Tetragonal Cs2Na2OIBr from first principles

Cs2Na2OIBr was built from Cs2Rb2OBr2 (I4/mmm; itself a constructed crystal) by replacing 50% of the Br by I in an ordered pattern, then replacing Rb by Na.

Structure relaxed by r2SCAN in our DFT code. Also run on that structure: G0W0@PBEsol (VASP). Relaxed separately: PBEsol (our DFT code).

Computing times, on virtual CPUs of a shared Intel Xeon server
Method | k-points | One run
r2SCAN (our DFT code) | 5×5×5 | 1.7 min on 1 CPU
PBEsol (our DFT code) | 5×5×5 | 50 s on 1 CPU
r2SCAN+D3(BJ)-ATM (our DFT code) | 5×5×5 | 48 s on 1 CPU
DSH (VASP) | 3×3×3 | not given
HSE06 (VASP) | 3×3×3 | not given
G0W0@PBEsol (VASP) | 3×3×3 | not given
evGW0@PBEsol (VASP) | 3×3×3 | not given
One run is the wall time to compute the 7-atom cell from scratch, at fixed geometry with those k-points, plus any analysis of its bands, orbitals and charges, which differs between methods. One run of DSH (VASP) leaves out the run for its permittivity. Semilocal runs correct the energies, forces and stresses of HSE06 (VASP) for a coarse k-mesh, and a single run's time leaves them out.

The G0W0@PBEsol gap is rough, as its basis and k-mesh aren't fully converged. Spin-orbit coupling is left out of the properties listed below, though the crystal holds I. The formation energy's elemental references include the Br2 molecule and the I2 molecule.

Property | r2SCAN | G0W0@PBEsol | PBEsol
Band gap (eV) | 2.03 | 2.92 | 1.66
Formation energy (eV/atom) | −1.601 | n/a | −1.463
Volume per atom (Å³) | 32.80 | n/a | 31.89
Mean static permittivity | 8.0 | n/a | 8.2

In r2SCAN the gap is direct; the valence edge is mainly O p. The self-consistent evGW0@PBEsol in the program VASP gives a band gap of 3.20 eV. The hybrid DSH in the program VASP disagrees on the band gap, giving 4.64 eV. Local-orbital PBEsol in the program CP2K has no result, as it failed a test of convergence.

At 0 K, r2SCAN finds no imaginary vibration at the zone centre.

The crystal is tetragonal (I4mm). Its primitive cell in POSCAR format:
Cs2Na2OIBr
1.0
0 -5.0371 0
-5.0371 0 0
2.5186 -2.5186 -9.0497
O I Br Na Cs
1 1 1 2 2
Direct
0.0004 0.9996 0.9991
0.381 0.619 0.2381
0.6178 0.3822 0.7643
0.5025 0.9975 0.9951
0.0025 0.4975 0.9951
0.1519 0.8481 0.6962
0.8439 0.1561 0.3121